Relaxed surfaces of USeO5 (P21/m)

Miller indices refer to the conventional cell with roughly a = 5.4 Å, b = 9.3 Å, c = 4.3 Å, beta = 93.5°. A slab's termination, or an adsorbate's site, needn't be the most stable one. Unless it was free, the lattice is the bulk crystal's, which may come from another functional.

A (100) slab (20 O, 4 Se and 4 U atoms), relaxed in r2SCAN+D4 with the first 12 atoms held:
28
Lattice="4.2402 0 0 0 9.3251 0 0 0 24.1743" pbc="T T F"
O 2.596 5.643 10.136
O 2.596 8.345 10.136
O 0.58 6.994 10.574
O 0.445 0.876 10.951
O 0.445 3.787 10.951
Se 2.207 6.994 11.119
Se 3.326 2.331 13.055
O 0.847 5.539 13.223
O 0.847 8.449 13.223
O 0.712 2.331 13.6
O 2.936 0.98 14.038
O 2.936 3.682 14.038
Se 2.88 2.331 7.739
O 0.405 5.483 7.859
O 0.405 8.505 7.859
O 0.291 2.331 8.18
O 2.507 1 8.727
O 2.507 3.663 8.727
U 0.43 4.675 9.419
U 0.43 9.312 9.419
U 0.861 0.013 14.755
U 0.861 4.65 14.755
O 3.025 5.662 15.447
O 3.025 8.325 15.447
O 1.001 6.994 15.995
O 0.887 0.82 16.315
O 0.887 3.842 16.315
Se 2.652 6.994 16.436

A (101) slab (40 O, 8 Se and 8 U atoms), relaxed in r2SCAN+D4 with the first 20 atoms held:
56
Lattice="7.0982 0 0 0 9.3251 0 0 0 27.3109" pbc="T T F"
O 6.552 2.331 11.409
Se 3.128 6.994 11.844
U 5.58 0 12.059
U 5.58 4.663 12.059
Se 0.934 2.331 12.274
O 4.609 6.994 12.709
O 4.414 0.876 13.059
O 4.414 3.787 13.059
O 0.45 0.98 13.215
O 0.45 3.682 13.215
O 6.402 5.643 14.096
O 6.402 8.345 14.096
O 2.439 5.539 14.252
O 2.439 8.449 14.252
O 2.244 2.331 14.602
Se 5.918 6.994 15.036
U 1.272 0 15.252
U 1.272 4.663 15.252
Se 3.725 2.331 15.467
O 0.301 6.994 15.902
O 1.107 5.616 7.524
O 1.107 8.372 7.524
O 4.053 5.448 7.872
O 4.053 8.539 7.872
O 3.6 2.331 8.193
Se 0.535 6.994 8.342
U 2.794 4.727 8.87
U 2.794 9.261 8.87
Se 5.106 2.331 9.033
O 1.871 6.994 9.474
O 1.573 0.789 9.829
O 1.573 3.873 9.829
O 4.716 1.001 10.018
O 4.716 3.661 10.018
O 3.612 5.643 10.902
O 3.612 8.344 10.902
O 6.726 5.548 11.056
O 6.726 8.44 11.056
O 0.127 0.886 16.255
O 0.127 3.777 16.255
O 3.24 0.981 16.409
O 3.24 3.682 16.409
O 2.137 5.664 17.293
O 2.137 8.324 17.293
O 5.28 5.452 17.482
O 5.28 8.536 17.482
O 4.982 2.331 17.837
Se 1.747 6.994 18.278
U 4.059 0.064 18.441
U 4.059 4.598 18.441
Se 6.318 2.331 18.969
O 3.253 6.994 19.118
O 2.8 0.786 19.439
O 2.8 3.877 19.439
O 5.746 0.953 19.787
O 5.746 3.709 19.787

A (12-1) slab (40 O, 8 Se and 8 U atoms), relaxed in r2SCAN+D4 with the first 22 atoms held:
56
Lattice="6.5636 0 0 -1.6415 11.6038 0 0 0 26.2398" pbc="T T F"
Se 1.284 2.96 11.163
O -0.67 6.983 11.295
O 2.86 6.681 11.527
U 4.103 5.439 11.732
U 0 11.241 11.732
O 5.346 4.197 11.937
O 2.311 3.895 12.17
Se 0.357 7.918 12.302
O 0.784 1.984 12.481
O -0.67 9.154 12.903
O 1.243 11.407 12.98
O 2.86 9.02 13.26
O 4.772 11.272 13.337
O 4.96 6.839 13.759
Se 5.387 0.905 13.937
O 3.433 4.928 14.07
O 0.398 4.626 14.302
U 1.641 3.384 14.507
U 4.103 9.186 14.507
O 2.884 2.142 14.712
O -0.15 1.84 14.945
Se 4.46 5.863 15.077
O 2.656 1.71 7.783
O 4.838 3.609 7.757
O 3.149 11.279 8.051
Se 3.906 4.894 8.296
O 1.512 9.19 8.331
O 5.264 8.741 8.739
U 4 1.697 8.926
O 5.018 5.923 9.103
O 1.349 6.442 9.104
U 0.051 7.648 9.05
Se 2.703 10.1 9.173
O 3.328 4.144 9.736
O 5.348 1.812 10.079
O 1.716 11.208 10.077
O -1.253 11.051 10.51
O 2.339 1.751 10.602
O 0.868 8.886 10.983
O 3.234 11.541 15.257
O 3.405 7.072 15.638
O -1.208 9.376 15.73
O 0.396 7.011 16.161
O 2.387 9.218 16.162
O 2.416 4.679 16.503
O 4.395 2.381 17.136
O 0.726 2.9 17.137
Se 1.399 10.327 17.067
U 5.693 1.175 17.189
U 1.744 7.126 17.314
O 0.48 0.082 17.501
Se 1.838 3.928 17.944
O 2.591 11.237 17.909
O 0.953 9.148 18.189
O 0.906 5.214 18.483
O 3.088 7.113 18.457
